Relaxed structures from a DFT study of F on Te's site at the intrinsic stacking fault on (111) in ZnTe (F-43m)

They can include metastable forms and reference structures, such as a clean host or a free molecule. Learned potentials proposed many of the starting structures, and made any amorphous part.

A guest at one site (FTe95Zn96, charge +1), relaxed in r2SCAN:
192
Lattice="12.9704 -7.4884 0 0 14.9769 0 0 0 28.2747" pbc="T T T"
Zn 10.834 -3.763 0.016
Te 6.51 -3.76 2.63
Te 4.342 -0.015 2.637
Te 8.669 -0.02 2.63
Te 6.496 3.724 2.637
Te 10.828 3.734 2.62
Te 0.013 7.477 2.627
Te 4.338 7.471 2.62
Te 8.66 7.477 2.627
Te 2.181 11.227 2.637
Te 10.867 -3.782 2.681
Te 0.019 -0.01 2.651
Te 2.176 3.726 2.651
Zn 8.674 -5.005 3.507
Zn 2.181 -1.253 3.517
Zn 6.507 -1.265 3.507
Zn 10.83 -1.27 3.507
Zn 4.334 2.475 3.517
Zn 8.67 2.481 3.488
Zn 2.176 6.231 3.495
Zn 6.5 6.225 3.497
Zn 10.82 6.227 3.495
Zn 0.018 9.973 3.497
Zn 4.345 9.966 3.488
Zn 0.063 2.456 3.612
Te 8.697 2.485 6.14
Te 4.355 9.941 6.139
Te 8.686 -5.009 6.163
Te 6.505 -1.263 6.16
Te 10.839 -1.279 6.163
Te 4.37 2.483 6.184
Te 2.17 6.236 6.153
Te 6.505 6.225 6.154
Te 10.813 6.23 6.152
Te 0.02 9.969 6.154
Te 2.192 13.689 6.183
Te 0.148 2.407 6.308
Zn 10.858 -6.254 7.01
Zn 8.665 -2.511 7.031
Zn 6.549 1.246 7.01
Zn 10.839 1.222 7.033
Zn 0.033 4.951 7.01
Zn 4.329 4.993 6.995
Zn 8.657 4.971 7.035
Zn 12.968 4.981 6.995
Zn 2.182 8.732 7.035
Zn 6.52 8.718 7.033
Zn 4.354 12.42 7.009
Zn 2.372 1.122 7.226
F 2.807 0.872 9.168
Te 10.758 -6.206 9.681
Te 8.637 -2.494 9.685
Te 12.911 -2.475 9.68
Te 10.77 1.244 9.684
Te 6.477 1.275 9.652
Te 12.965 4.943 9.663
Te 4.36 5.015 9.663
Te 8.636 5.006 9.688
Te 2.141 8.733 9.687
Te 6.466 8.765 9.684
Te 4.293 12.468 9.652
Zn 4.241 0.043 10.291
Zn 6.47 -3.714 10.588
Zn 8.609 -0.008 10.588
Zn 12.931 0.038 10.596
Zn 6.5 3.743 10.606
Zn 10.772 3.724 10.586
Zn 4.319 7.524 10.586
Zn 8.591 7.498 10.596
Zn 2.167 11.215 10.606
Zn 10.768 -3.725 10.651
Zn 2.155 4.316 10.779
Zn 12.468 7.202 10.78
Te 4.25 0.038 13.034
Te 6.448 -3.719 13.232
Te 8.603 0.012 13.233
Te 12.934 0.022 13.245
Te 6.459 3.76 13.242
Te 10.775 3.753 13.236
Te 4.295 7.507 13.236
Te 8.606 7.502 13.245
Te 2.131 11.241 13.241
Te 10.776 -3.73 13.276
Te 2.13 3.776 13.293
Te 12.923 7.493 13.294
Zn 8.601 -2.474 14.145
Zn 4.284 -2.432 14.076
Zn 2.182 1.232 14.11
Zn 6.406 1.243 14.076
Zn 10.762 1.26 14.144
Zn 8.621 5.005 14.148
Zn 2.134 8.746 14.148
Zn 6.448 8.764 14.144
Zn 12.917 -2.455 14.175
Zn 4.323 5.027 14.161
Zn 12.936 4.968 14.161
Zn 10.743 8.755 14.175
Te 4.297 -2.466 16.738
Te 6.442 1.25 16.738
Te 8.619 -2.485 16.788
Te 12.941 -2.48 16.809
Te 2.136 1.259 16.754
Te 10.776 1.258 16.788
Te 4.304 5.007 16.798
Te 8.621 5.001 16.791
Te 12.944 4.995 16.798
Te 2.137 8.748 16.791
Te 10.776 8.747 16.809
Te 6.457 8.753 16.788
Zn 6.448 -3.722 17.665
Zn 10.777 -3.73 17.692
Zn 4.298 0.01 17.669
Zn 8.605 0.014 17.665
Zn 12.942 0.022 17.689
Zn 6.463 3.736 17.667
Zn 10.779 3.75 17.687
Zn 2.14 3.754 17.674
Zn 4.3 7.505 17.687
Zn 8.61 7.495 17.689
Zn 12.947 7.496 17.674
Zn 2.154 11.25 17.667
Te 12.959 -7.482 20.314
Te 10.79 -3.738 20.327
Te 4.308 0.004 20.308
Te 8.626 0.007 20.308
Te 12.954 0.008 20.326
Te 2.147 3.744 20.314
Te 6.47 3.741 20.309
Te 10.793 3.75 20.324
Te 4.307 7.492 20.324
Te 8.628 7.492 20.326
Te 2.153 11.24 20.309
Te 6.464 11.241 20.309
Zn 12.956 -4.988 21.204
Zn 6.471 -1.244 21.202
Zn 10.788 -1.239 21.202
Zn 4.311 2.497 21.2
Zn 8.631 2.499 21.203
Zn 12.962 2.506 21.202
Zn 2.146 6.241 21.203
Zn 6.468 6.236 21.202
Zn 10.796 6.247 21.203
Zn 4.31 9.99 21.203
Zn 8.625 9.991 21.202
Zn 2.151 13.733 21.2
Te 12.966 -4.994 23.849
Te 6.486 -1.253 23.85
Te 10.803 -1.249 23.848
Te 4.319 2.491 23.846
Te 8.641 2.494 23.847
Te 12.968 2.499 23.847
Te 2.155 6.237 23.849
Te 6.477 6.234 23.847
Te 10.805 6.241 23.849
Te 4.319 9.984 23.847
Te 8.641 9.983 23.848
Te 2.16 13.728 23.846
Zn 8.649 -2.502 24.739
Zn 12.965 -2.499 24.732
Zn 2.159 1.245 24.73
Zn 6.482 1.243 24.729
Zn 10.807 1.248 24.724
Zn 4.317 4.985 24.73
Zn 8.642 4.99 24.727
Zn 2.158 8.735 24.727
Zn 6.481 8.732 24.724
Zn 10.805 8.736 24.732
Zn -0.001 12.483 24.73
Zn 4.322 12.479 24.729
Te 8.67 -2.514 27.392
Te 2.169 1.239 27.381
Te 6.494 1.236 27.379
Te 10.815 1.241 27.373
Te 0.007 4.983 27.384
Te 4.325 4.978 27.38
Te 8.65 4.982 27.376
Te 2.168 8.732 27.376
Te 6.491 8.727 27.373
Te 10.817 8.729 27.384
Te 0.01 12.48 27.38
Te 4.334 12.473 27.379
Zn 10.818 3.738 28.244
Zn 0.007 7.482 28.249
Zn 4.329 7.477 28.244
Zn 8.652 7.479 28.249
Zn 0.009 -0.003 28.266
Zn 4.332 -0.009 28.257
Zn 8.658 -0.013 28.253
Zn 2.165 3.731 28.266
Zn 6.489 3.732 28.256
Zn 2.171 11.229 28.256
Zn 6.498 11.223 28.252

A guest at one site (FTe95Zn96, charge +1), relaxed in r2SCAN:
192
Lattice="12.9704 -7.4884 0 0 14.9769 0 0 0 28.2747" pbc="T T T"
Zn 2.163 11.27 0.013
Te 6.486 -3.722 2.624
Te 10.818 -3.719 2.634
Te 0.006 0.027 2.647
Te 4.319 0.027 2.647
Te 8.643 0.027 2.617
Te 2.163 3.773 2.634
Te 6.478 3.769 2.633
Te 10.809 3.766 2.624
Te 0.004 7.523 2.627
Te 4.321 7.523 2.627
Te 8.652 7.516 2.617
Te 2.162 11.308 2.678
Zn 8.65 -4.966 3.493
Zn 6.488 -1.226 3.492
Zn 10.807 -1.215 3.484
Zn 0.01 2.521 3.514
Zn 4.315 2.521 3.514
Zn 8.645 2.522 3.493
Zn 2.163 6.273 3.503
Zn 6.488 6.273 3.484
Zn 10.807 6.263 3.492
Zn 0.006 10.019 3.503
Zn 4.319 10.02 3.503
Zn 2.163 -1.168 3.609
Te 6.489 -1.234 6.149
Te 10.79 -1.194 6.136
Te 6.504 6.294 6.136
Te 10.805 6.254 6.149
Te 8.647 -4.962 6.151
Te 12.955 -4.941 6.18
Te 4.339 2.548 6.18
Te 8.647 2.526 6.151
Te 2.162 6.27 6.156
Te 0.009 10.031 6.16
Te 4.315 10.031 6.16
Te 2.162 -1.071 6.305
Zn 10.802 -6.232 6.991
Zn 8.657 -2.471 7.032
Zn 4.308 -2.442 7.007
Zn 12.937 -2.435 7.006
Zn 6.492 1.257 6.991
Zn 10.813 1.292 7.03
Zn 8.637 5.017 7.032
Zn 4.358 5.054 7.006
Zn 2.162 8.764 7.027
Zn 6.481 8.781 7.03
Zn 0.016 12.535 7.007
Zn 2.162 1.498 7.223
F 2.162 2 9.165
Te 12.947 -2.512 9.648
Te 4.346 4.976 9.648
Te 10.767 -6.216 9.659
Te 8.636 -2.508 9.684
Te 10.827 1.221 9.681
Te 6.527 1.272 9.659
Te 8.657 4.98 9.684
Te 2.161 8.731 9.682
Te 6.466 8.709 9.681
Te 0.008 12.423 9.677
Te 4.315 12.423 9.677
Zn 2.162 3.655 10.288
Zn 10.799 -3.726 10.603
Zn 8.679 -0.018 10.582
Zn 10.792 3.696 10.592
Zn 6.495 3.762 10.603
Zn 0.022 7.463 10.584
Zn 4.301 7.463 10.584
Zn 8.614 7.471 10.582
Zn 2.161 11.192 10.648
Zn 6.501 11.184 10.592
Zn 4.819 -0.288 10.776
Zn 12.474 7.201 10.776
Te 2.161 3.666 13.031
Te 10.804 -3.771 13.238
Te 8.652 -0.03 13.233
Te 6.489 3.717 13.238
Te 10.803 3.706 13.241
Te 0.007 7.448 13.229
Te 4.315 7.448 13.229
Te 8.64 7.459 13.233
Te 6.489 11.194 13.241
Te 4.338 -0.04 13.29
Te 12.954 7.449 13.29
Te 2.161 11.201 13.273
Zn 8.644 -2.521 14.145
Zn 10.817 1.206 14.14
Zn 2.161 1.278 14.107
Zn 0.039 4.93 14.072
Zn 4.283 4.93 14.072
Zn 8.648 4.968 14.145
Zn 2.161 8.69 14.142
Zn 6.475 8.694 14.14
Zn 6.518 1.235 14.158
Zn 12.957 4.93 14.172
Zn 10.774 8.723 14.158
Zn 4.336 12.418 14.171
Te 0.016 4.959 16.734
Te 4.307 4.959 16.734
Te 8.648 -2.518 16.788
Te 2.161 1.225 16.751
Te 6.492 1.229 16.794
Te 10.812 1.22 16.785
Te 8.645 4.97 16.788
Te 12.966 4.963 16.806
Te 2.161 8.711 16.785
Te 6.481 8.708 16.785
Te 10.801 8.717 16.794
Te 4.327 12.452 16.806
Zn 10.823 -3.755 17.664
Zn 4.325 -0.02 17.67
Zn 8.653 -0.024 17.684
Zn 2.162 3.722 17.665
Zn 6.47 3.734 17.663
Zn 10.8 3.714 17.686
Zn 0.004 7.449 17.662
Zn 4.319 7.449 17.662
Zn 8.64 7.465 17.684
Zn 12.968 7.469 17.67
Zn 2.162 11.202 17.689
Zn 6.493 11.202 17.686
Te 10.815 -3.75 20.306
Te 4.32 -0.007 20.31
Te 8.646 -0.01 20.321
Te 2.162 3.734 20.305
Te 6.479 3.738 20.306
Te 10.806 3.731 20.323
Te 0 7.472 20.305
Te 4.323 7.472 20.305
Te 8.648 7.478 20.321
Te 2.162 11.219 20.324
Te 6.488 11.219 20.323
Te 0.004 14.969 20.31
Zn 6.482 -1.257 21.199
Zn 10.811 -1.257 21.2
Zn 0.002 2.49 21.197
Zn 4.322 2.49 21.197
Zn 8.639 2.489 21.198
Zn 2.162 6.231 21.198
Zn 6.484 6.231 21.2
Zn 10.812 6.231 21.199
Zn -0.001 9.968 21.199
Zn 4.325 9.967 21.199
Zn 8.656 9.978 21.198
Zn 2.162 13.719 21.201
Te 8.653 -4.99 23.844
Te 2.162 -1.245 23.846
Te 6.483 -1.246 23.846
Te 10.81 -1.246 23.844
Te 0.003 2.501 23.842
Te 4.321 2.501 23.842
Te 8.642 2.498 23.844
Te 2.162 6.249 23.846
Te 6.485 6.243 23.844
Te 10.812 6.243 23.846
Te 0 9.986 23.845
Te 4.324 9.986 23.845
Zn 10.815 -6.237 24.727
Zn 4.322 -2.494 24.728
Zn 8.648 -2.493 24.723
Zn 2.162 1.253 24.727
Zn 6.48 1.252 24.727
Zn 10.807 1.252 24.721
Zn 0.003 4.998 24.725
Zn 4.322 4.998 24.725
Zn 8.647 4.995 24.723
Zn 2.162 8.747 24.736
Zn 6.489 8.741 24.721
Zn 0.003 12.483 24.728
Te 10.817 -6.226 27.377
Te 4.323 -2.479 27.38
Te 8.651 -2.483 27.373
Te 2.163 1.265 27.378
Te 6.478 1.263 27.377
Te 10.808 1.263 27.369
Te 0.003 5.011 27.375
Te 4.322 5.011 27.375
Te 8.645 5.005 27.373
Te 2.163 8.771 27.389
Te 6.487 8.751 27.369
Te 0.002 12.498 27.38
Zn 6.488 -3.729 28.246
Zn 8.645 0.017 28.24
Zn 10.808 3.759 28.246
Zn 0.003 7.51 28.249
Zn 4.322 7.51 28.249
Zn 8.651 7.505 28.24
Zn 10.815 -3.728 28.253
Zn 0.007 0.015 28.262
Zn 4.318 0.015 28.262
Zn 2.163 3.762 28.253
Zn 6.481 3.76 28.253

A guest at one site (FTe95Zn96, charge +1), relaxed in r2SCAN:
192
Lattice="12.9704 -7.4884 0 0 14.9769 0 0 0 28.2747" pbc="T T T"
Te 10.793 -3.735 2.621
Te 4.321 0.002 2.617
Te 8.648 0.005 2.618
Te 12.967 0.01 2.633
Te 2.157 3.749 2.627
Te 10.806 3.746 2.626
Te 6.493 3.751 2.617
Te 4.321 7.49 2.626
Te 8.637 7.487 2.633
Te 12.964 7.49 2.626
Te 2.16 11.223 2.617
Te 6.482 11.23 2.618
Zn 12.951 -4.981 3.472
Zn 6.488 -1.249 3.472
Zn 10.806 -1.24 3.504
Zn 4.335 2.506 3.464
Zn 8.647 2.496 3.502
Zn 12.965 2.507 3.515
Zn 2.158 6.249 3.499
Zn 6.474 6.241 3.515
Zn 10.8 6.24 3.499
Zn 4.324 9.985 3.502
Zn 8.639 9.983 3.504
Zn 2.159 13.714 3.464
Te 6.507 -1.26 6.129
Te 4.365 2.522 6.143
Te 2.161 13.681 6.143
Te 12.917 -4.961 6.15
Te 10.804 -1.236 6.159
Te 8.648 2.5 6.157
Te 12.967 2.521 6.173
Te 6.463 6.231 6.173
Te 10.792 6.235 6.156
Te 2.158 6.258 6.156
Te 4.321 9.983 6.157
Te 8.634 9.983 6.159
Zn 2.155 1.253 6.45
Zn 4.37 -2.498 7.008
Zn 8.661 -2.504 7.047
Zn 6.51 1.209 7.008
Zn 0.003 5.038 7.043
Zn 8.628 4.994 7.05
Zn 10.771 8.712 7.043
Zn 2.151 8.753 7.05
Zn 10.812 1.259 7.052
Zn 4.295 5.019 7.085
Zn 12.933 5.005 7.085
Zn 6.478 8.729 7.052
Te 10.798 -6.199 9.681
Te 8.607 -2.473 9.69
Te 12.93 -2.507 9.681
Te 6.522 1.282 9.666
Te 10.848 1.303 9.697
Te 4.19 4.845 9.72
Te 8.639 4.99 9.694
Te 2.159 8.745 9.694
Te 6.458 8.675 9.697
Te 4.313 12.432 9.666
Te 0.061 12.671 9.72
F 1.496 1.632 10.227
Zn 10.754 -3.712 10.578
Zn 8.7 0.032 10.586
Zn 0.07 0.281 10.631
Zn 1.954 3.544 10.63
Zn 6.453 3.782 10.606
Zn 10.863 3.834 10.581
Zn 4.273 7.396 10.581
Zn 0.011 7.485 10.589
Zn 8.656 7.481 10.589
Zn 2.113 11.242 10.606
Zn 6.485 11.171 10.585
Zn 4.814 -0.283 10.789
Te 10.803 -3.741 13.229
Te 8.658 0.003 13.234
Te 6.492 3.744 13.247
Te 10.821 3.752 13.231
Te 0.005 7.479 13.236
Te 4.323 7.474 13.231
Te 8.658 7.489 13.236
Te 2.165 11.227 13.246
Te 6.488 11.222 13.234
Te 0.013 0.016 13.251
Te 4.326 -0.002 13.297
Te 2.155 3.725 13.251
Zn 10.809 -6.228 14.142
Zn 8.648 -2.497 14.136
Zn 12.96 -2.502 14.141
Zn 10.823 1.253 14.131
Zn 4.329 4.988 14.136
Zn 8.66 4.997 14.136
Zn 2.164 8.723 14.137
Zn 6.488 8.722 14.131
Zn 0.006 12.478 14.136
Zn 2.124 1.27 14.182
Zn 6.516 1.256 14.158
Zn 4.332 12.45 14.158
Te 10.814 -6.24 16.787
Te 8.65 -2.498 16.783
Te 2.177 1.239 16.812
Te 6.498 1.247 16.797
Te 10.817 1.249 16.779
Te 0.003 4.988 16.787
Te 4.323 4.987 16.783
Te 8.652 4.99 16.783
Te 2.166 8.733 16.783
Te 6.489 8.729 16.779
Te 0.005 12.484 16.783
Te 4.331 12.47 16.797
Zn 10.81 -3.745 17.676
Zn 4.344 -0.011 17.687
Zn 8.662 -0.003 17.677
Zn 2.164 3.745 17.682
Zn 6.489 3.748 17.676
Zn 10.814 3.743 17.673
Zn 0.005 7.486 17.673
Zn 4.327 7.485 17.673
Zn 8.651 7.485 17.673
Zn 2.161 11.228 17.676
Zn 6.496 11.222 17.677
Zn 0.001 14.975 17.682
Te 10.811 -3.745 20.317
Te 0.002 -0.001 20.32
Te 4.33 -0.003 20.323
Te 8.653 -0.002 20.317
Te 2.164 3.743 20.32
Te 6.488 3.744 20.316
Te 10.812 3.743 20.314
Te 0.003 7.487 20.314
Te 4.326 7.486 20.314
Te 8.65 7.486 20.314
Te 2.164 11.23 20.316
Te 6.49 11.228 20.317
Zn 8.651 -4.996 21.198
Zn 2.164 -1.251 21.198
Zn 6.493 -1.252 21.198
Zn 10.814 -1.25 21.198
Zn 0.001 2.496 21.2
Zn 4.327 2.496 21.198
Zn 8.651 2.495 21.195
Zn 2.164 6.241 21.197
Zn 6.488 6.24 21.197
Zn 10.81 6.238 21.197
Zn 0.002 9.983 21.197
Zn 4.326 9.982 21.195
Te 8.648 -4.994 23.844
Te 2.163 -1.248 23.844
Te 6.488 -1.249 23.843
Te 10.811 -1.248 23.844
Te -0.001 2.497 23.846
Te 4.324 2.496 23.844
Te 8.649 2.496 23.842
Te 2.162 6.24 23.843
Te 6.486 6.239 23.843
Te 10.81 6.24 23.843
Te 0.002 9.985 23.843
Te 4.324 9.983 23.842
Zn 10.809 -6.242 24.723
Zn 4.325 -2.497 24.717
Zn 8.649 -2.497 24.719
Zn 2.162 1.248 24.719
Zn 6.487 1.248 24.717
Zn 10.81 1.249 24.719
Zn 0.001 4.994 24.724
Zn 4.324 4.992 24.72
Zn 8.648 4.992 24.719
Zn 2.163 8.736 24.72
Zn 6.486 8.735 24.719
Zn 0 12.481 24.72
Te 4.323 -2.496 27.368
Te 8.645 -2.494 27.368
Te 12.969 -2.492 27.375
Te 6.485 1.249 27.368
Te 2.159 1.25 27.37
Te 10.81 1.25 27.37
Te 4.322 4.993 27.371
Te 8.648 4.995 27.37
Te 12.969 4.993 27.371
Te 2.161 8.735 27.37
Te 6.484 8.735 27.37
Te 10.805 8.736 27.375
Zn 12.968 -7.487 28.243
Zn 10.805 -3.742 28.24
Zn 4.322 0.001 28.235
Zn 8.648 0.002 28.24
Zn 2.16 3.746 28.243
Zn 6.486 3.747 28.237
Zn 10.808 3.745 28.246
Zn 4.323 7.489 28.246
Zn 2.161 11.231 28.237
Zn 6.484 11.231 28.24
Zn 12.969 0.005 28.252
Zn 8.643 7.488 28.252

A guest at one site (FTe95Zn96, charge +1), relaxed in r2SCAN:
192
Lattice="12.9704 -7.4884 0 0 14.9769 0 0 0 28.2747" pbc="T T T"
Zn 0.213 -0.122 0.16
F 0.649 -0.374 2.101
Te 6.473 -3.737 2.621
Te 10.754 -3.719 2.616
Te 4.315 0.026 2.588
Te 8.616 0.002 2.62
Te 12.956 -0.002 2.624
Te 10.811 3.701 2.605
Te 2.202 3.764 2.605
Te 6.48 3.758 2.624
Te 4.307 7.515 2.62
Te 8.599 7.524 2.615
Te 2.136 11.228 2.588
Zn 2.075 -1.197 3.237
Zn 6.453 -1.246 3.515
Zn 10.776 -1.206 3.526
Zn 4.347 2.489 3.538
Zn 8.618 2.481 3.521
Zn 6.433 6.249 3.526
Zn 2.161 6.274 3.52
Zn 0.018 9.969 3.537
Zn 4.306 10.012 3.515
Zn 8.607 -4.969 3.568
Zn 12.965 -4.427 3.713
Zn 10.316 5.963 3.714
Te 2.072 -1.195 5.964
Te 8.595 -4.962 6.185
Te 12.945 -4.983 6.217
Te 6.445 -1.226 6.151
Te 10.779 -1.232 6.166
Te 4.311 2.512 6.166
Te 8.628 2.511 6.163
Te 12.951 2.5 6.166
Te 2.14 6.25 6.163
Te 6.457 6.259 6.166
Te 10.788 6.259 6.217
Te 4.285 10.009 6.151
Zn 4.234 -2.444 6.965
Zn 2.173 1.225 7.028
Zn 0.027 12.484 7.028
Zn 10.735 -6.197 7.067
Zn 8.606 -2.457 7.063
Zn 12.944 -2.452 7.083
Zn 6.469 1.261 7.057
Zn 10.785 1.263 7.061
Zn 4.299 5.007 7.061
Zn 8.596 4.994 7.084
Zn 2.143 8.746 7.057
Zn 6.432 8.754 7.063
Te 4.279 -2.47 9.627
Te 10.79 -6.229 9.698
Te 8.621 -2.478 9.696
Te 12.95 -2.481 9.709
Te 2.145 1.25 9.667
Te 6.468 1.258 9.694
Te 10.793 1.26 9.696
Te 4.306 5.002 9.697
Te 8.625 5.004 9.709
Te 12.961 5.008 9.668
Te 2.145 8.748 9.694
Te 6.458 8.752 9.696
Zn 12.96 -7.481 10.579
Zn 6.44 -3.717 10.557
Zn 10.782 -3.729 10.59
Zn 4.305 0.004 10.576
Zn 8.63 0.016 10.593
Zn 12.956 0.019 10.595
Zn 2.147 3.746 10.577
Zn 6.463 3.749 10.595
Zn 10.8 3.758 10.578
Zn 4.302 7.497 10.593
Zn 8.621 7.506 10.59
Zn 2.15 11.249 10.576
Te 12.962 -7.482 13.228
Te 6.468 -3.733 13.215
Te 10.797 -3.738 13.237
Te 4.314 0.002 13.226
Te 8.64 0.008 13.24
Te 12.963 0.007 13.241
Te 2.152 3.745 13.229
Te 6.477 3.749 13.241
Te 10.804 3.754 13.229
Te 4.314 7.492 13.24
Te 8.637 7.497 13.237
Te 2.156 11.241 13.226
Zn 10.802 -6.235 14.128
Zn 4.316 -2.491 14.132
Zn 8.631 -2.493 14.125
Zn 12.963 -2.493 14.13
Zn 2.155 1.25 14.126
Zn 6.474 1.251 14.128
Zn 10.802 1.258 14.13
Zn 4.312 4.994 14.13
Zn 8.642 4.999 14.13
Zn 12.967 4.999 14.126
Zn 2.155 8.746 14.128
Zn 6.475 8.75 14.125
Te 10.813 -6.242 16.781
Te 4.333 -2.5 16.785
Te 8.649 -2.499 16.779
Te 2.165 1.244 16.779
Te 6.486 1.246 16.78
Te 10.811 1.252 16.782
Te 0.002 4.991 16.783
Te 4.322 4.99 16.782
Te 8.65 4.993 16.783
Te 2.165 8.739 16.78
Te 6.49 8.737 16.779
Te 0.006 12.481 16.779
Zn 6.496 -3.749 17.678
Zn 10.811 -3.747 17.669
Zn 0.005 -0.002 17.668
Zn 4.327 -0.004 17.667
Zn 8.65 -0.002 17.661
Zn 2.163 3.739 17.668
Zn 6.487 3.742 17.664
Zn 10.815 3.748 17.668
Zn 0.003 7.49 17.664
Zn 4.328 7.488 17.661
Zn 8.652 7.489 17.669
Zn 2.168 11.233 17.667
Te 6.516 -3.761 20.329
Te 10.823 -3.753 20.319
Te 0.014 -0.007 20.317
Te 4.338 -0.011 20.315
Te 8.66 -0.007 20.308
Te 2.171 3.731 20.316
Te 6.494 3.735 20.312
Te 10.825 3.744 20.316
Te 0.013 7.486 20.312
Te 4.336 7.481 20.308
Te 8.662 7.481 20.319
Te 2.179 11.226 20.315
Zn 8.679 -5.01 21.227
Zn 2.176 -1.256 21.193
Zn 6.503 -1.26 21.189
Zn 10.823 -1.253 21.186
Zn 0.01 2.484 21.201
Zn 4.335 2.485 21.193
Zn 8.663 2.491 21.179
Zn 2.175 6.231 21.179
Zn 6.497 6.232 21.186
Zn 10.824 6.239 21.201
Zn 0.016 9.982 21.192
Zn 4.343 9.976 21.189
Te 2.185 -1.261 23.847
Te 6.514 -1.267 23.841
Te 10.828 -1.258 23.838
Te 4.341 2.477 23.848
Te 8.672 2.487 23.831
Te 2.183 6.224 23.831
Te 6.504 6.229 23.838
Te 0.026 9.98 23.848
Te 4.355 9.97 23.841
Te 8.711 -5.029 23.892
Te 0.02 2.48 23.861
Te 10.834 6.232 23.861
Zn 4.351 -2.511 24.716
Zn 8.674 -2.517 24.718
Zn 2.178 1.229 24.728
Zn 6.514 1.234 24.699
Zn 10.833 1.239 24.708
Zn 0.021 4.984 24.706
Zn 4.344 4.977 24.708
Zn 8.665 4.979 24.706
Zn 2.189 8.719 24.699
Zn 6.518 8.725 24.718
Zn 0.025 12.477 24.728
Zn 10.878 -6.28 24.822
Te 4.347 -2.509 27.368
Te 8.682 -2.525 27.374
Te 2.212 1.237 27.394
Te 6.539 1.237 27.351
Te 10.835 1.235 27.366
Te 0.015 4.989 27.364
Te 4.348 4.977 27.366
Te 8.657 4.982 27.364
Te 2.198 8.696 27.351
Te 6.528 8.722 27.374
Te 0.035 12.443 27.394
Te 10.96 -6.327 27.518
Zn 6.506 -3.756 28.241
Zn 10.847 -3.783 28.22
Zn 4.391 -0.001 28.22
Zn 8.683 -0.023 28.242
Zn 2.172 3.746 28.21
Zn 6.501 3.724 28.246
Zn 10.813 3.736 28.21
Zn 0.026 7.486 28.246
Zn 4.363 7.47 28.243
Zn 8.7 7.475 28.22
Zn 2.196 11.176 28.22
